Relaxed structures: amorphous SiO2/HfO2 with an oxide layer of 75% Tl and 25% Sn

Each slab has the added oxide between SiO2 below and HfO2 above. Learned potentials melted, quenched and relaxed it. DFT then relaxed only its middle, for up to 12 steps.

A slab (Hf24O103Si24Sn2Tl6), relaxed in r2SCAN:
159
Lattice="10.5 0 0 0 10.5 0 0 0 30" pbc="T T F"
O 8.882 0.385 5.332
O 0.942 1.291 5.426
O 6.196 0.616 5.645
O 3.593 0.827 5.56
O 0.524 9.231 5.555
O 0.556 6.672 5.787
Si 10.387 0.167 5.912
O 7.774 2.646 6.125
O 2.601 3.229 6.068
Si 7.65 1.052 6.178
Si 2.325 1.642 6.169
O 9.667 4.363 6.284
O 2.803 8.039 6.291
Si 1.197 8.036 6.408
Si 4.857 0.524 6.543
O 7.023 5.058 6.548
O 5.389 7.23 6.474
Si 8.195 3.984 6.904
O 4.294 5.002 6.879
Si 0.125 5.529 6.853
Si 5.708 5.776 7.136
Si 4.173 8.086 7.152
O 4.696 9.592 7.244
Si 2.924 4.26 7.283
O 10.269 0.291 7.523
O 1.544 5.079 7.513
O 7.701 0.554 7.73
O 2.305 1.253 7.772
O 4.858 1.587 7.801
O 9.619 6.216 7.947
O 0.794 8.129 8.005
O 8.791 8.791 8.427
Si 8.999 10.402 8.433
O 8.339 3.732 8.501
O 3.883 7.493 8.646
Si 3.509 1.893 8.678
O 3.242 3.494 8.688
O 5.988 5.991 8.724
Si 9.894 7.629 8.683
Si 4.914 6.712 9.709
O 9.104 0.441 9.935
Si 7.839 3.965 10.011
O 3.525 1.254 10.189
O 10.089 7.372 10.272
O 6.384 3.568 10.436
O 8.199 5.516 10.399
O 3.973 5.691 10.476
Tl 1.59 9.761 10.505
O 8.991 3.069 10.779
O 5.68 7.565 10.844
Si 9.062 1.518 11.167
Si 9.075 6.525 11.261
O 3.399 3.401 11.529
O 0.091 1.332 11.698
Si 3.683 1.853 11.758
Si 3.435 4.974 11.799
O 1.932 5.557 11.949
O 8.116 7.617 11.947
Si 6.523 7.872 12.221
O 7.959 1.22 12.277
O 9.877 5.697 12.382
O 5.008 1.435 12.529
O 6.321 9.42 12.51
O 2.38 1.321 12.628
Tl 6.739 3.873 12.777
Si 0.903 1.93 12.964
Si 0.772 5.164 12.998
O 4.286 5.153 13.143
O 0.805 3.533 13.165
Hf 6.562 0.533 13.535
O 6.194 7.032 13.562
O 0.208 1.264 14.264
Tl 1.357 8.909 14.276
O 1.007 5.963 14.364
O 8.282 0.075 14.711
Sn 4.935 6.06 14.777
O 3.672 7.735 14.983
O 5.54 9.876 15.145
Si 9.392 1.082 15.235
O 6.181 2.024 15.169
O 3.262 1.848 15.346
O 8.825 2.615 15.63
O 6.401 4.995 15.589
Tl 8.472 7.951 15.594
O 3.455 5.127 15.875
Si 4.617 8.731 15.906
Hf 4.813 1.121 16.33
Hf 1.683 6.187 16.25
O 0.997 7.961 16.423
Sn 2.697 3.321 16.495
Hf 7.076 3.434 16.542
O 0.878 4.203 16.455
O 10.056 0.763 16.681
O 5.442 7.519 16.693
O 3.816 9.797 16.837
Hf 10.198 2.675 17.321
O 4.222 2.735 17.573
O 6.421 1.87 17.781
O 8.723 4.123 17.76
O 1.641 2.257 17.964
O 2.203 5.994 18.242
O 7.772 7.57 18.155
O 6.008 4.553 18.269
Hf 6.083 6.549 18.493
Tl 2.169 8.893 18.646
Tl 5.95 9.781 18.818
O 9.517 2.119 19.131
O 10.232 9.126 19.209
Hf 5.41 2.882 19.278
O 4.897 7.495 19.706
Hf 8.976 7.706 19.733
Hf 9.043 4.233 19.811
O 10.273 6.122 19.787
O 3.97 1.228 19.874
Hf 2.175 2.218 19.945
Hf 9.702 0.364 20.033
O 3.545 4.062 20.047
Hf 1.748 5.514 20.033
O 0.734 3.815 20.081
O 7.346 3.042 20.216
O 7.595 5.939 20.156
O 7.964 9.54 20.332
O 1.031 0.766 20.54
O 5.421 9.572 21.34
O 5.322 2.551 21.457
O 5.284 5.991 21.648
O 8.82 0.894 21.83
O 2.753 6.077 21.809
O 8.794 7.688 21.849
O 8.839 4.278 21.857
Hf 4.441 7.835 21.889
Hf 4.336 0.714 21.968
O 2.849 2.476 21.985
Hf 4.367 4.286 22.03
O 3.027 9.506 22.008
Hf 7.284 2.535 22.244
Hf 7.284 6.038 22.244
Hf 7.284 9.536 22.247
O 6.394 0.786 22.869
O 0.369 2.526 22.901
O 6.396 4.286 22.862
O 0.368 6.031 22.903
O 6.393 7.786 22.871
O 0.368 9.53 22.912
Hf 9.806 0.784 23.617
Hf 9.808 4.284 23.604
Hf 9.806 7.784 23.613
O 3.446 0.782 23.79
Hf 2.12 2.531 23.837
O 3.448 4.286 23.789
Hf 2.121 6.032 23.839
O 3.45 7.784 23.8
Hf 2.121 9.53 23.843
O 8.592 2.533 23.964
O 8.59 6.028 23.959
O 8.589 9.53 23.97
O 1.081 0.784 24.686
O 1.081 4.279 24.677
O 1.079 7.778 24.684

A slab (Hf24O103Si24Sn2Tl6), relaxed in r2SCAN:
159
Lattice="10.5 0 0 0 10.5 0 0 0 29" pbc="T T F"
O 8.595 2.858 5.1
O 0.786 3.398 5.276
O 10.207 0.818 5.364
O 5.875 2.416 5.421
O 2.65 5.409 5.438
O 3.262 2.797 5.575
O 3.583 8.041 5.648
O 1.741 9.798 5.64
Si 10.053 2.413 5.702
O 4.184 0.282 5.86
Si 7.246 3.088 6.001
Si 2.167 3.931 5.979
Si 4.482 1.883 6.105
O 9.866 8.601 6.058
O 5.073 6.066 6.212
O 7.477 7.368 6.25
Si 3.209 9.513 6.236
Si 0.245 10.005 6.174
O 7.181 4.684 6.284
Si 3.532 6.531 6.252
Si 6.567 6.095 6.787
Si 8.673 8.107 7.082
O 10.048 2.59 7.312
O 7.49 2.323 7.41
O 2.063 4.099 7.614
O 4.572 2.184 7.694
O 2.935 6.519 7.773
O 3.147 9.309 7.838
O 0.291 10.341 7.764
O 8.343 9.506 7.877
Si 8.811 2.454 8.332
O 6.499 6.269 8.408
O 8.938 7.068 8.351
Si 2.335 5.307 8.684
Si 9.527 10.202 8.774
O 8.982 1.14 9.241
Si 4.895 1.662 9.164
O 8.828 3.765 9.245
O 4.816 0.056 9.318
Si 7.677 6.802 9.392
Si 3.48 9.622 9.402
O 0.987 5.756 9.485
O 6.342 2.13 9.727
O 3.403 4.926 9.845
O 9.953 9.341 10.038
O 7.333 8.223 10.093
O 2.24 10.396 10.092
O 3.823 2.278 10.199
O 3.883 8.381 10.382
O 7.862 5.695 10.57
Si 8.613 4.255 10.752
Si 0.62 5.841 11.067
Si 6.834 1.804 11.233
O 7.306 0.254 11.324
O 0.601 1.77 11.332
Si 1.61 0.581 11.448
Si 7.301 9.123 11.447
O 10.02 4.691 11.461
Si 3.453 5.148 11.455
O 0.091 7.29 11.499
Si 10.168 8.843 11.547
O 7.88 3.034 11.585
Si 3.972 2.236 11.81
O 4.542 6.29 11.792
O 1.953 5.57 11.94
Si 4.436 7.936 11.87
O 5.526 1.896 12.219
O 5.945 8.596 12.156
O 0.835 9.77 12.212
O 3.736 3.774 12.287
O 8.698 8.865 12.278
O 2.936 1.111 12.351
O 3.613 8.352 13.158
Tl 0.487 2.996 13.464
Tl 1.814 8.882 14.606
Tl 7.267 1.691 14.913
Tl 5.376 8.838 14.879
O 8.623 3.58 14.991
O 3.603 10.353 15.234
Tl 3.612 4.709 15.847
Tl 8.838 8.159 15.835
Sn 3.619 1.321 16.442
O 5.23 2.564 16.377
O 2.159 2.676 16.379
Hf 8.693 4.804 16.438
O 7.179 6.154 16.393
O 10.257 6.077 16.564
O 9.866 3.883 17.939
O 2.232 0.703 17.975
O 7.379 4.229 17.998
O 2.108 8.041 18.039
O 4.763 0.757 18.124
O 7.306 0.937 18.082
O 1.945 4.63 18.129
O 4.951 7.969 18.124
O 7.43 8.139 18.115
O 10.245 0.898 18.16
Hf 1.05 2.677 18.153
O 4.833 4.608 18.156
Hf 6.265 6.267 18.217
O 10.095 8.224 18.151
Hf 0.886 6.384 18.271
Hf 6.085 2.675 18.354
Sn 0.945 9.709 18.576
Hf 6.246 9.708 18.593
Hf 8.815 0.993 19.648
O 2.442 2.665 19.642
Hf 3.469 4.58 19.643
Hf 3.578 7.926 19.646
Hf 3.503 0.901 19.744
Hf 8.792 4.284 19.665
O 7.697 6.139 19.651
Hf 8.773 7.972 19.669
O 7.62 2.66 19.914
O 10.184 6.166 19.92
O 2.402 6.301 19.87
O 4.933 2.634 20.037
O 2.414 9.682 20.021
O 7.671 9.751 20.008
O 10.21 2.696 20.127
O 4.934 6.24 20.114
O 4.957 9.708 20.15
O 10.168 9.722 20.177
O 3.801 0.948 21.781
O 9.052 0.954 21.775
O 3.797 4.451 21.779
O 9.046 4.453 21.776
O 9.049 7.945 21.779
O 3.8 7.951 21.782
O 1.077 0.946 21.977
O 6.329 0.948 21.968
O 1.075 4.448 21.982
O 6.324 4.448 21.969
O 1.077 7.942 21.98
O 6.326 7.948 21.97
Hf 5.211 2.697 22.26
Hf 10.462 2.697 22.263
Hf 5.21 6.198 22.259
Hf 10.46 6.195 22.269
Hf 5.21 9.698 22.263
Hf 10.464 9.695 22.262
Hf 2.548 0.945 23.367
Hf 7.798 0.948 23.359
Hf 2.549 4.445 23.368
Hf 7.795 4.447 23.36
Hf 2.548 7.944 23.369
Hf 7.795 7.946 23.361
O 3.841 2.697 23.733
O 9.089 2.7 23.732
O 3.844 6.198 23.736
O 9.09 6.197 23.74
O 3.842 9.7 23.739
O 9.09 9.7 23.729
O 1.399 2.696 23.793
O 6.648 2.697 23.786
O 1.401 6.195 23.8
O 6.649 6.198 23.785
O 1.399 9.694 23.792
O 6.649 9.698 23.787

A slab (Hf24O103Si24Sn2Tl6), relaxed in r2SCAN:
159
Lattice="10.5 0 0 0 10.5 0 0 0 29" pbc="T T F"
O 2.804 2.815 5.197
O 8.186 3.61 5.179
O 5.684 2.677 5.345
O 4.209 0.537 5.408
O 9.304 6.249 5.435
O 0.268 4.088 5.518
O 7.726 0.898 5.563
O 0.856 7.983 5.62
Si 4.201 2.12 5.77
O 6.186 9.282 5.841
Si 7.235 2.443 5.853
Si 9.264 4.665 5.852
O 3.549 8.567 5.928
O 8.827 8.846 5.862
Si 1.425 3.113 6.089
Si 9.853 7.605 6.171
Si 4.667 9.713 6.229
Si 7.643 9.903 6.254
O 0.707 1.694 6.483
Si 2.077 8.446 6.604
O 1.689 9.894 7.208
O 4.124 2.274 7.376
O 8.797 4.752 7.406
O 7.365 2.613 7.475
O 1.978 3.761 7.474
Si 0.971 0.713 7.766
O 2.145 7.383 7.836
O 10.065 7.369 7.798
O 4.688 10.034 7.818
O 7.71 10.076 7.865
Si 2.926 2.761 8.343
Si 7.881 3.848 8.393
O 10.11 0.345 8.528
O 6.439 4.741 8.676
O 1.993 1.491 8.773
Si 0.854 7.152 8.801
Si 8.66 10.444 9.095
Si 4.596 9.89 9.444
O 1.345 5.713 9.512
O 3.328 3.645 9.612
O 4.073 5.966 9.554
O 8.567 3.68 9.805
Si 5.528 5.394 9.781
O 3.246 9.104 9.792
O 7.881 1.103 9.937
O 0.804 8.178 10.02
O 8.601 9.128 10.027
O 4.467 0.884 10.102
Si 2.724 5.092 10.098
O 5.913 9.127 10.128
Si 1.89 9.204 10.746
O 1.281 0.109 11.011
Si 7.308 8.985 11.01
O 6.089 5.574 11.205
Si 9.126 3.724 11.375
Si 7.47 1.262 11.515
O 0.175 3.786 11.553
Si 4.487 1.265 11.697
O 2.726 4.965 11.699
O 7.535 7.574 11.725
O 6.006 1.838 11.87
O 8.444 5.065 12.044
O 8.495 2.368 12.097
O 2.386 8.437 12.111
O 7.465 10.225 12.079
O 3.554 2.494 12.18
Si 7.228 6.096 12.306
O 4.173 10.424 12.544
Tl 0.613 6.117 12.636
Tl 0.701 1.474 12.887
Si 3.39 3.97 12.892
Si 3.568 8.98 13.102
O 4.74 7.883 13.156
O 4.728 4.708 13.306
O 6.878 6.158 13.853
O 2.397 3.771 14.163
Sn 4.975 6.377 14.52
O 2.876 9.28 14.541
O 2.858 6.423 14.91
Tl 6.994 3.196 15.443
Tl 6.197 10.064 15.428
Tl 9.576 6.458 15.496
Tl 2.591 1.223 15.743
O 4.975 7.876 15.944
Sn 2.721 4.685 15.973
O 4.833 4.888 15.954
O 0.327 1.129 16.069
Hf 2.72 8.079 16.139
O 0.824 4.838 16.534
O 0.79 7.99 16.563
O 3.322 3.555 17.571
O 3.411 9.313 17.605
O 8.897 2.944 17.75
O 6.234 3.07 17.718
O 3.4 6.511 17.668
Hf 10.057 1.151 17.798
O 6.333 6.36 17.837
O 6.224 9.727 17.759
O 8.9 9.876 17.792
O 9.332 6.396 17.984
Hf 5.196 4.656 18.091
Hf 5.227 8.096 18.097
Hf 10.273 4.41 18.244
Hf 10.264 8.423 18.283
O 0.831 2.574 18.598
O 0.857 10.248 18.596
Hf 7.521 2.797 19.402
Hf 2.56 3.026 19.39
O 1.338 4.865 19.439
Hf 7.74 6.378 19.427
Hf 2.596 9.8 19.396
Hf 7.512 10.005 19.406
Hf 2.562 6.416 19.499
O 1.346 7.967 19.464
O 3.329 1.168 19.721
O 6.47 1.156 19.698
O 6.568 4.66 19.678
O 6.587 8.102 19.664
O 9.014 1.16 19.818
O 3.902 4.677 19.836
O 9.085 4.627 19.896
O 3.913 8.132 19.857
O 9.082 8.158 19.909
O 2.663 2.898 21.537
O 7.914 2.906 21.54
O 2.668 6.404 21.536
O 7.916 6.402 21.542
O 2.666 9.909 21.541
O 7.917 9.902 21.541
O 5.192 2.901 21.734
O 10.441 2.903 21.736
O 5.194 6.404 21.738
O 10.444 6.401 21.73
O 5.196 9.903 21.732
O 10.443 9.902 21.738
Hf 4.077 1.151 22.024
Hf 9.329 1.152 22.024
Hf 4.081 4.652 22.02
Hf 9.328 4.652 22.025
Hf 4.082 8.154 22.022
Hf 9.33 8.151 22.025
Hf 1.415 2.901 23.124
Hf 6.662 2.901 23.124
Hf 1.416 6.401 23.119
Hf 6.666 6.402 23.128
Hf 1.416 9.902 23.126
Hf 6.665 9.902 23.124
O 2.708 1.154 23.5
O 7.957 1.155 23.495
O 0.269 4.655 23.55
O 2.71 4.651 23.49
O 5.517 4.652 23.549
O 7.959 4.654 23.5
O 2.71 8.154 23.492
O 7.96 8.152 23.498
O 0.267 1.153 23.552
O 5.516 1.151 23.551
O 0.269 8.149 23.551
O 5.519 8.156 23.552

A slab (Hf24O103Si24Sn2Tl6), relaxed in r2SCAN:
159
Lattice="10.5 0 0 0 10.5 0 0 0 29" pbc="T T F"
O 7.322 1.73 5.186
O 6.641 9.567 5.265
O 9.236 10.458 5.294
O 0.609 8.67 5.41
O 7.77 4.581 5.503
O 7.495 7.1 5.451
Si 7.697 0.242 5.738
O 1.306 0.767 5.654
O 10.034 6.24 5.717
O 2.22 6.694 5.911
O 4.83 7.526 5.853
Si 0.179 10.134 5.949
Si 6.352 8.117 5.997
O 3.028 2.708 6.124
Si 7.357 3.101 6.092
Si 8.454 5.959 6.093
O 4.219 4.967 6.213
Si 0.727 7.261 6.211
Si 3.73 6.478 6.478
O 5.844 3.1 6.709
Si 1.938 1.7 6.826
Si 4.263 3.494 6.88
O 8.655 2.882 7.021
O 7.672 0.173 7.372
O 0.671 2.4 7.627
O 6.643 8.289 7.58
O 0.143 10.117 7.579
O 8.443 6.073 7.727
O 0.541 7.594 7.812
O 2.887 0.908 7.912
O 3.634 6.554 8.075
Si 9.725 2.888 8.208
Si 7.491 9.409 8.381
O 3.903 3.24 8.473
Si 0.024 8.908 8.66
O 10.012 4.357 8.843
O 8.92 8.857 8.912
Si 3.736 1.733 9.018
Si 9.126 5.657 9.128
O 5.223 1.131 9.217
O 9.209 1.989 9.481
Si 3.176 6.171 9.642
O 2.023 4.973 9.821
O 0.99 9.409 9.827
O 6.773 9.693 9.807
O 10.057 6.788 9.88
O 8.02 5.255 10.258
Si 5.781 0.245 10.448
O 4.419 5.437 10.432
O 3.008 1.677 10.468
O 2.714 7.433 10.481
Si 9.775 2.01 11.019
O 0.493 3.071 10.982
Si 1.418 4.378 11.207
O 4.467 10.104 11.195
O 10.182 0.473 11.408
Si 0.774 9.82 11.355
Si 10.309 6.955 11.474
O 6.448 1.15 11.627
Si 3.391 0.724 11.717
O 5.609 3.622 11.846
Si 7.759 5.783 11.767
Si 5.06 5.166 11.871
O 6.25 6.305 11.906
O 0.596 5.633 11.959
O 0.392 8.381 12.043
O 8.816 6.979 12.106
O 8.807 2.406 12.224
O 2.075 10.401 12.176
O 2.463 3.891 12.322
Si 5.706 2.212 12.61
Tl 3.17 7.805 12.673
O 4.174 1.598 12.875
O 7.982 4.769 13.001
O 4.365 5.381 13.326
O 6.464 2.373 14.065
Hf 8.635 2.502 14.179
Hf 2.895 4.183 14.23
Sn 8.356 5.83 14.681
O 7.905 7.721 14.718
O 9.545 0.966 14.78
O 9.534 4.147 14.881
O 1.923 5.691 15.009
Tl 5.488 7.448 14.961
Tl 10.449 8.427 15.002
O 1.38 3.131 15.081
O 6.64 5.19 15.471
Tl 1.259 0.848 15.635
O 4.04 3.25 15.717
Hf 6.027 3.457 15.981
Hf 0.637 4.67 16.121
Tl 7.533 10.079 16.134
O 9.674 6.274 16.186
O 7.827 2.715 16.432
Tl 3.898 9.657 17.317
O 2.087 4.361 17.58
O 0.074 1.4 17.745
O 4.922 1.486 17.741
O 5.294 4.333 17.726
O 0.099 8.062 17.861
Hf 3.674 3.1 18.022
O 9.985 4.544 17.998
Hf 9.16 6.726 18.14
O 7.664 8.237 18.07
Hf 8.929 2.469 18.211
O 7.816 0.79 18.488
O 2.256 9.883 19.053
O 7.545 6.063 19.282
Hf 6.156 1.252 19.373
O 2.246 2.661 19.399
O 7.38 3.08 19.409
Hf 1.054 4.633 19.404
O 2.09 6.349 19.435
Hf 0.99 0.96 19.474
Hf 6.177 4.669 19.518
Sn 6.381 7.941 19.522
Hf 1.176 8.162 19.488
O 5.457 9.779 19.735
O 10.158 2.759 19.949
O 4.841 2.97 19.901
O 10.139 6.412 19.918
O 5.051 6.473 19.906
O 10.345 9.852 20.03
O 0.909 1.117 21.586
O 6.158 1.118 21.576
O 0.907 4.616 21.583
O 6.156 4.62 21.576
O 0.909 8.121 21.582
O 6.157 8.117 21.574
O 3.63 1.121 21.769
O 8.883 1.118 21.776
O 3.626 4.618 21.768
O 8.881 4.62 21.776
O 3.631 8.119 21.776
O 8.88 8.122 21.77
Hf 4.746 2.87 22.055
Hf 9.998 2.869 22.068
Hf 4.744 6.368 22.058
Hf 9.994 6.372 22.061
Hf 4.747 9.87 22.055
Hf 9.999 9.869 22.067
Hf 2.165 1.118 23.167
Hf 7.41 1.117 23.162
Hf 2.16 4.617 23.166
Hf 7.407 4.618 23.162
Hf 2.16 8.118 23.166
Hf 7.407 8.118 23.161
O 0.866 2.87 23.544
O 6.114 2.871 23.529
O 0.863 6.373 23.534
O 6.11 6.369 23.533
O 0.868 9.868 23.541
O 6.115 9.87 23.53
O 3.31 2.869 23.585
O 8.555 2.869 23.589
O 3.305 6.365 23.586
O 8.553 6.371 23.585
O 3.311 9.872 23.585
O 8.556 9.867 23.589

A slab (Hf24O103Si24Sn2Tl6), relaxed in r2SCAN:
159
Lattice="10.5 0 0 0 10.5 0 0 0 29" pbc="T T F"
O 9.89 1.242 5.118
O 2.17 0.05 5.159
O 4.675 0.869 5.184
O 7.197 1.579 5.361
O 4.207 8.718 5.521
O 5.341 3.475 5.639
Si 0.76 0.581 5.812
Si 3.661 10.243 5.789
Si 5.706 1.906 5.904
O 4.379 6.017 5.898
O 2.787 3.875 6.001
Si 8.631 1.666 6.112
Si 4.265 4.461 6.353
Si 4.683 7.5 6.511
O 0.191 9.733 6.518
O 1.183 1.843 6.737
O 8.65 3.185 6.701
O 0.354 4.46 6.669
O 6.298 7.531 6.773
Si 1.56 3.396 6.948
O 8.454 5.859 7.075
Si 9.352 4.511 7.304
O 8.646 0.603 7.354
O 3.704 10.429 7.414
O 5.608 1.663 7.521
Si 7.62 7.162 7.66
O 8.622 8.437 7.657
Si 9.533 9.768 7.661
O 3.813 7.754 7.867
O 4.452 4.374 7.978
Si 4.726 0.668 8.444
O 2.054 3.38 8.493
O 9.582 4.357 8.9
O 5.803 10.088 9.046
Si 3.231 4.325 9.054
O 2.555 5.807 9.224
O 7.32 6.856 9.241
O 10.217 9.914 9.15
Si 3.526 7.096 9.289
O 3.933 1.246 9.693
O 4.883 6.49 9.89
O 8.986 2.141 10.167
Si 9.135 3.763 10.326
O 3.046 8.269 10.252
O 4.015 3.848 10.358
O 1.826 0.453 10.498
Si 6.277 6.995 10.465
Si 6.143 10.037 10.618
Si 0.445 10.13 10.592
O 7.627 4.22 10.897
O 7.568 0.111 10.987
O 6.198 8.484 11.059
Si 3.367 0.654 11.191
O 0.759 8.671 11.311
Si 8.656 1.19 11.45
O 10.256 4.198 11.45
O 5.027 0.197 11.564
O 10.019 0.351 11.723
Si 2.317 8.47 11.686
Si 3.918 3.494 11.919
O 6.439 6.219 11.877
O 3.355 2.006 12.162
Si 6.797 4.686 12.23
O 2.966 9.813 12.33
O 5.451 3.751 12.519
O 2.856 4.507 12.593
O 2.677 7.222 12.658
O 8.2 1.969 12.786
Tl 9.743 3.62 13.351
Si 2.568 5.819 13.483
O 7.659 4.769 13.634
Tl 5.11 8.987 13.637
O 1.026 5.675 13.984
Tl 6.559 2.037 14.49
O 3.594 5.773 14.727
O 9.444 5.968 15.404
Tl 10.003 9.246 15.408
Tl 3.174 2.384 15.64
Si 0.536 5.816 15.557
Sn 7.52 5.626 15.661
Tl 10.285 2.402 15.764
O 6.691 7.352 16.006
O 6.523 3.972 16.077
O 1.234 7.19 16.131
O 1.045 0.734 16.167
O 1.024 4.406 16.243
Sn 3.589 7.067 16.303
O 7.859 5.564 17.741
O 2.614 5.899 17.896
O 7.681 9.496 17.884
O 5.13 2.249 17.976
O 7.662 2.218 17.954
O 2.382 2.399 17.964
O 10.355 2.481 17.97
O 5.293 5.865 18.014
Hf 6.443 7.727 18.041
O 2.397 9.316 17.974
O 10.397 9.277 17.981
O 5.189 9.401 18.007
Hf 1.244 0.537 18.23
Hf 6.469 3.979 18.199
O 0.031 5.887 18.196
Hf 6.478 0.592 18.449
Hf 1.239 4.157 18.36
Hf 1.188 7.629 18.409
Hf 9.025 2.336 19.53
Hf 3.787 2.364 19.519
Hf 9.015 5.789 19.496
Hf 3.923 5.864 19.536
O 7.903 7.541 19.48
Hf 3.799 9.333 19.521
Hf 9.028 9.336 19.488
O 2.698 0.606 19.706
O 7.883 4.058 19.738
O 2.692 4.156 19.773
O 2.661 7.575 19.797
O 7.893 0.575 19.885
O 10.433 0.608 19.872
O 5.198 4.069 19.924
O 5.2 7.634 19.926
O 5.186 0.598 20.012
O 10.426 4.055 19.98
O 10.392 7.664 20.007
O 4.032 2.347 21.644
O 9.283 2.341 21.64
O 4.025 5.856 21.648
O 9.277 5.851 21.641
O 4.023 9.354 21.645
O 9.273 9.351 21.639
O 1.31 2.348 21.833
O 6.56 2.349 21.832
O 1.303 5.85 21.84
O 6.552 5.851 21.842
O 6.551 9.35 21.841
O 1.301 9.351 21.839
Hf 0.189 0.6 22.125
Hf 5.439 0.601 22.128
Hf 0.194 4.096 22.123
Hf 5.443 4.098 22.129
Hf 0.188 7.601 22.125
Hf 5.436 7.602 22.133
Hf 2.776 2.348 23.227
Hf 8.027 2.345 23.224
Hf 8.027 5.848 23.226
Hf 2.774 5.851 23.23
Hf 8.024 9.349 23.226
Hf 2.772 9.352 23.23
O 4.067 0.601 23.602
O 9.317 0.595 23.599
O 4.071 4.099 23.598
O 9.322 4.095 23.592
O 4.066 7.606 23.605
O 9.318 7.601 23.596
O 1.625 0.604 23.654
O 6.877 0.602 23.654
O 1.63 4.098 23.653
O 6.882 4.097 23.653
O 1.625 7.601 23.653
O 6.878 7.6 23.656

A slab (Hf24O103Si24Sn2Tl6), relaxed in r2SCAN:
159
Lattice="10.5 0 0 0 10.5 0 0 0 29" pbc="T T F"
O 2.688 8.373 5.137
O 8.114 7.74 5.234
O 5.634 8.903 5.176
O 8.917 5.226 5.469
O 0.233 7.231 5.458
O 9.83 2.774 5.681
O 2.514 5.866 5.806
Si 4.132 8.754 5.838
O 7.098 3.295 5.885
Si 9.237 6.753 5.896
O 1.936 1.716 5.957
Si 1.753 7.309 5.984
Si 7.04 8.724 5.98
O 4.581 2.198 6.146
O 4.945 4.82 6.127
Si 8.638 3.799 6.182
O 7.721 10.191 6.2
O 3.812 10.216 6.446
Si 0.407 1.832 6.508
O 10.269 0.332 6.553
Si 5.612 3.394 6.55
Si 3.354 1.25 6.658
Si 3.883 5.871 6.702
O 4.424 7.41 6.726
Si 8.854 0.055 7.312
O 9.16 6.843 7.519
O 6.888 8.104 7.502
O 1.863 7.658 7.603
O 8.757 3.938 7.809
O 0.353 2.418 8.047
O 3.043 1.366 8.226
O 8.46 1.379 8.162
O 5.71 3.415 8.155
O 3.432 5.638 8.257
Si 8.254 7.881 8.374
O 9.001 9.326 8.357
Si 9.342 2.672 8.64
Si 2.546 6.866 8.882
Si 5.462 2.844 9.625
O 3.8 7.738 9.579
Si 2.825 1.984 9.735
O 5.614 1.196 9.754
O 7.879 7.259 9.779
O 3.909 3.169 9.924
O 1.497 6.677 10.088
O 9.08 2.693 10.204
O 1.524 2.669 10.39
O 3.208 0.751 10.735
O 6.297 3.46 10.868
O 9.156 0.139 11.029
Si 4.791 0.541 11.023
Si 4.418 7.969 11.062
Si 7.495 7.212 11.344
O 0.488 8.828 11.32
O 4.997 9.474 11.267
O 0.007 4.481 11.425
Si 9.089 1.676 11.47
O 5.831 7.146 11.455
Si 1.428 7.512 11.507
Si 0.921 3.187 11.806
O 8.341 5.962 11.982
O 3.015 7.758 11.974
O 8.23 8.49 12.022
Si 9.606 9.418 12.024
O 5.282 1.422 12.308
O 10.426 2.002 12.3
Si 6.354 2.692 12.324
O 7.822 1.975 12.419
Si 9.847 5.532 12.457
O 0.522 6.679 12.57
O 1.807 3.489 13.126
O 9.844 9.848 13.538
O 6.143 3.592 13.614
O 9.73 4.913 13.945
Tl 7.515 10.079 14.674
Tl 1.043 0.418 14.787
Sn 0.688 3.752 14.822
O 9.77 2.442 15.112
Tl 7.912 3.529 15.067
Tl 3.927 8.882 15.167
Tl 4.487 2.298 15.307
Tl 10.094 7.451 15.343
O 6.884 1.73 15.833
O 1.707 5.053 15.77
O 7.215 5.393 15.818
Sn 5.138 5.714 15.77
O 1.743 8.735 15.812
O 5.388 4.175 17.238
O 5.807 6.996 17.488
O 0.614 0.01 17.644
O 0.504 3.268 17.559
O 0.596 6.909 17.622
O 3.124 6.876 17.64
O 5.878 10.231 17.6
O 8.384 10.246 17.631
O 2.992 3.333 17.727
O 8.114 3.4 17.743
O 3.13 10.494 17.65
Hf 7.168 1.428 17.798
Hf 1.787 5.162 17.84
O 8.341 6.964 17.796
Hf 1.796 8.676 17.846
Hf 7.133 5.237 17.991
Hf 7.069 8.622 18.143
Hf 1.782 1.66 18.154
O 5.58 1.826 18.986
Hf 4.454 3.553 19.103
Hf 4.47 10.422 19.137
Hf 9.679 3.38 19.155
Hf 4.437 6.923 19.183
Hf 9.797 6.888 19.213
Hf 9.761 10.396 19.196
O 0.379 5.092 19.335
O 0.373 8.668 19.379
O 5.691 5.236 19.465
O 5.638 8.62 19.522
O 8.365 1.584 19.565
O 0.385 1.674 19.578
O 8.406 5.146 19.642
O 3.108 5.184 19.587
O 3.124 8.687 19.562
O 3.143 1.633 19.681
O 8.365 8.696 19.694
O 4.27 3.42 21.306
O 9.521 3.412 21.308
O 4.277 6.912 21.306
O 9.525 6.915 21.305
O 4.275 10.41 21.308
O 9.524 10.412 21.307
O 1.745 3.413 21.503
O 6.995 3.413 21.502
O 1.751 6.915 21.497
O 7 6.915 21.505
O 1.749 10.414 21.503
O 6.999 10.412 21.499
Hf 2.861 1.664 21.792
Hf 8.113 1.663 21.792
Hf 2.864 5.164 21.79
Hf 8.112 5.163 21.791
Hf 2.868 8.664 21.791
Hf 8.117 8.664 21.793
Hf 0.275 3.412 22.892
Hf 5.525 3.413 22.889
Hf 0.282 6.913 22.887
Hf 5.529 6.913 22.891
Hf 0.279 10.411 22.891
Hf 5.532 10.412 22.89
O 1.425 1.662 23.319
O 4.235 1.669 23.261
O 6.675 1.662 23.315
O 9.484 1.664 23.265
O 1.426 5.164 23.313
O 4.232 5.166 23.266
O 6.674 5.162 23.316
O 9.485 5.166 23.262
O 1.432 8.662 23.314
O 4.241 8.662 23.266
O 6.682 8.665 23.317
O 9.491 8.665 23.265
